Computed properties of Li4IrO4 (I4/m)

The starting structure is a guess, made by putting other elements into another crystal's structure, and relaxing or resizing it with learned potentials.

The geometry is from HSE06 (our DFT code, 420 eV cutoff) under symmetry constraints. Values from r2SCAN (our DFT code) and the machine-learned potential MACE-MPA-0 follow a separate relaxation.

Computing times, on virtual CPUs of a shared AMD EPYC server
Method | k-points | One run
HSE06 (our DFT code) | 8×8×8 | 3.1 min on 8 CPUs
HSE06 (VASP) | 4×4×4 | not given
r2SCAN (our DFT code) | 8×8×8 | 1.8 min on 1 CPU
r2SCAN+D3(BJ)-ATM (our DFT code) | 8×8×8 | 64 s on 1 CPU
TASK (VASP) | 8×8×8 | not given
MACE-MPA-0 | n/a | under 1 s on 1 CPU
One run is the wall time to compute the 9-atom cell from scratch, at fixed geometry with those k-points, plus any analysis of its bands, orbitals and charges, which differs between methods. Semilocal runs correct the energies, forces and stresses of HSE06 (VASP) for a coarse k-mesh, and a single run's time leaves them out.

Spin-orbit coupling is left out of the properties listed below, though the crystal holds Ir. Bulk Li4IrO4 was computed with parallel spins. At its relaxed geometry under PBEsol, the lower of two antiparallel starts ends about 15 meV per magnetic atom lower, so the moment, gap and stability given are not the ground state's.

data_Li4IrO4
_symmetry_space_group_name_H-M 'I4/m'
_symmetry_Int_Tables_number 87
_cell_length_a 7.296
_cell_length_b 7.296
_cell_length_c 3.547
_cell_angle_alpha 90
_cell_angle_beta 90
_cell_angle_gamma 90
loop_
_atom_site_label
_atom_site_fract_x
_atom_site_fract_y
_atom_site_fract_z
Li1 0.1685 0.3445 0
O1 0.2481 0.0794 0
Ir1 0 0 0

Property | Method and value
Band gap (eV) | HSE06 gives 2.04, r2SCAN gives 1.08
Formation energy (eV/atom) | HSE06 gives −1.583, r2SCAN gives −1.684, MACE-MPA-0 gives −1.638
Spin moment per atom (μB) | HSE06 gives 0.33, r2SCAN gives 0.33
Volume per atom (Å³) | HSE06 gives 10.49, r2SCAN gives 10.41, MACE-MPA-0 gives 10.72

In HSE06 the valence edge is mainly Ir d; the conduction edge is mainly Ir d and O p. In VASP, PBEsol converged to another spin state. Local-orbital PBEsol in the program CP2K disagrees on the band gap, giving 0.23 eV. PBEsol in our DFT code disagrees on the band gap, giving 0.34 eV.

At 0 K, PBEsol in our DFT code finds no imaginary vibration at the zone centre.